Relaxed structures: Pnma PrScO3(100) on Fd-3m Si(110)

1 cell of PrScO3(100) on 2 of Si(110), with [001] along [001]; the film is strained by −3.2% and −4.4% in the plane and +3.4% along its normal. The learned potential PET-MAD placed the film on the substrate, for up to three pairs of terminations. DFT then relaxed up to 6 Å on each side of the interface, with the rest of the substrate held and the rest of the film rigid, and the same atoms of each slab alone.

The interface (4 H, 42 O, 14 Pr, 14 Sc and 48 Si atoms), relaxed in r2SCAN+rVV10:
122
Lattice="0 5.431 0 -7.6806 0 0 0 0 57.6" pbc="T T F"
H -7.673 2.223 6.886
H -3.832 2.223 6.886
H -5.749 4.58 6.886
H -1.909 4.58 6.886
Si -5.753 0.02 8.101
Si -1.913 0.02 8.101
Si -7.672 1.355 8.103
Si -3.832 1.355 8.103
Si -7.675 2.723 10.002
Si -3.835 2.723 10.002
Si -5.754 4.077 10.001
Si -1.914 4.077 10.001
Si -5.758 0.004 11.916
Si -1.918 0.004 11.916
Si -7.677 1.359 11.915
Si -3.836 1.359 11.915
Si -3.84 2.716 13.829
Si 0 2.716 13.829
Si -5.76 4.073 13.829
Si -1.92 4.073 13.829
Si -5.76 0 15.749
Si -1.92 0 15.749
Si -3.84 1.358 15.749
Si 0 1.358 15.749
Si -3.84 2.716 17.669
Si 0 2.716 17.669
Si -5.76 4.073 17.669
Si -1.92 4.073 17.669
Si -5.76 0 19.59
Si -1.92 0 19.59
Si -3.84 1.358 19.59
Si 0 1.358 19.59
Si -3.84 2.716 21.51
Si 0 2.716 21.51
Si -5.76 4.073 21.51
Si -1.92 4.073 21.51
Si -5.76 0 23.43
Si -1.92 0 23.43
Si -3.84 1.358 23.43
Si 0 1.358 23.43
Si -0.004 2.733 25.341
Si -3.843 2.698 25.359
Si -5.751 4.074 25.359
Si -1.937 4.075 25.359
Si -0.003 1.366 27.237
Si -5.771 0.017 27.279
Si -1.916 0.017 27.28
Si -3.844 1.388 27.317
Si -5.889 4.005 29.133
Si -1.799 4.004 29.135
Si -0.002 2.453 29.295
Si -3.843 2.721 29.268
O -5.995 4.84 30.645
O -1.701 4.84 30.646
Pr -3.85 0.403 31.366
Sc -5.816 3.141 31.924
Sc -1.886 3.142 31.927
Pr -0.009 0.42 32.154
O -3.851 3.669 32.164
O -0.011 2.749 32.354
O -5.368 1.401 32.887
O -2.333 1.401 32.887
O -6.048 4.222 33.665
O -1.655 4.222 33.666
O -0.01 0.955 34.546
Pr -3.854 3.135 34.463
Sc -5.766 0.461 34.807
Sc -1.936 0.464 34.805
Pr -0.012 3.242 35.121
O -3.85 5.363 35.07
O -5.397 2.127 35.981
O -2.309 2.134 35.977
O -6.151 4.837 36.592
O -1.54 4.855 36.594
Pr -3.85 0.545 37.396
O -0.023 2.631 37.55
Sc -5.773 3.183 37.786
Sc -1.933 3.183 37.786
O -3.845 3.73 38.024
Pr -0.016 0.387 38.172
O -5.392 1.526 38.972
O -2.321 1.507 38.97
O -6.165 4.223 39.6
O -1.555 4.241 39.598
Pr -3.855 3.101 40.401
O -0.004 1.014 40.547
Sc -5.772 0.466 40.783
Sc -1.933 0.466 40.785
O -3.862 5.346 41.021
Pr -0.009 3.262 41.174
O -5.38 2.14 41.976
O -2.313 2.121 41.979
O -6.151 4.837 42.593
O -1.54 4.855 42.596
Pr -3.85 0.545 43.397
O -0.023 2.631 43.551
Sc -5.773 3.183 43.787
Sc -1.933 3.183 43.788
O -3.845 3.73 44.025
Pr -0.016 0.387 44.173
O -5.392 1.526 44.973
O -2.321 1.507 44.971
O -6.165 4.223 45.601
O -1.555 4.241 45.599
Pr -3.859 3.103 46.419
O -0.019 1.022 46.57
Sc -5.782 0.452 46.807
Sc -1.938 0.454 46.809
O -3.861 5.356 47.022
Pr -0.021 3.299 47.161
O -5.46 2.136 47.991
O -2.256 2.138 47.994
O -6.168 4.76 48.54
O -1.551 4.76 48.542
Pr -3.86 0.432 49.498
Sc -5.725 3.023 49.795
Sc -1.996 3.024 49.798
Pr -0.021 0.292 50.225
O -3.861 3.661 50.186
O -0.02 3.251 50.284
O -5.677 1.234 50.684
O -2.048 1.236 50.688

The strained slab of Pnma PrScO3(100) alone (42 O, 14 Pr and 14 Sc atoms), relaxed in r2SCAN+rVV10:
70
Lattice="0 5.431 0 -7.6806 0 0 0 0 33.6" pbc="T T F"
O -5.888 5.15 6.939
O -1.822 5.15 6.939
Pr -3.855 0.685 7.405
O -0.015 2.7 7.411
O -3.855 3.127 7.352
Sc -5.847 3.363 7.786
Sc -1.863 3.363 7.787
Pr -0.014 0.525 8.158
O -5.383 1.627 9.065
O -2.326 1.629 9.065
O -6.108 4.243 9.61
O -1.601 4.245 9.61
Pr -3.857 3.072 10.399
O -0.014 1.041 10.577
Sc -5.766 0.499 10.789
Sc -1.943 0.502 10.788
O -3.854 5.34 11.013
Pr -0.016 3.296 11.2
O -5.363 2.145 12.004
O -2.35 2.152 12.001
O -6.154 4.852 12.601
O -1.544 4.87 12.604
Pr -3.853 0.56 13.406
O -0.026 2.646 13.56
Sc -5.777 3.198 13.795
Sc -1.937 3.198 13.796
O -3.848 3.745 14.033
Pr -0.019 0.402 14.181
O -5.396 1.54 14.982
O -2.324 1.522 14.979
O -6.169 4.238 15.609
O -1.558 4.256 15.608
Pr -3.859 3.116 16.411
O -0.007 1.029 16.557
Sc -5.775 0.481 16.793
Sc -1.936 0.481 16.794
O -3.866 5.361 17.03
Pr -0.013 3.277 17.183
O -2.317 2.136 17.989
O -5.384 2.155 17.986
O -6.154 4.852 18.602
O -1.544 4.87 18.605
Pr -3.853 0.56 19.407
O -0.026 2.646 19.561
Sc -5.777 3.198 19.797
Sc -1.937 3.198 19.797
O -3.848 3.745 20.034
Pr -0.019 0.402 20.182
O -5.396 1.54 20.983
O -2.324 1.522 20.981
O -6.169 4.238 21.611
O -1.558 4.256 21.609
Pr -3.863 3.118 22.429
O -0.022 1.037 22.579
Sc -5.785 0.467 22.817
Sc -1.942 0.469 22.818
O -3.864 5.371 23.031
Pr -0.025 3.314 23.17
O -5.464 2.151 24.001
O -2.26 2.153 24.003
O -6.172 4.775 24.549
O -1.554 4.775 24.552
Pr -3.864 0.447 25.507
Sc -5.729 3.038 25.804
Sc -1.999 3.039 25.808
Pr -0.025 0.307 26.235
O -3.864 3.676 26.196
O -0.024 3.266 26.294
O -5.68 1.249 26.693
O -2.051 1.251 26.697
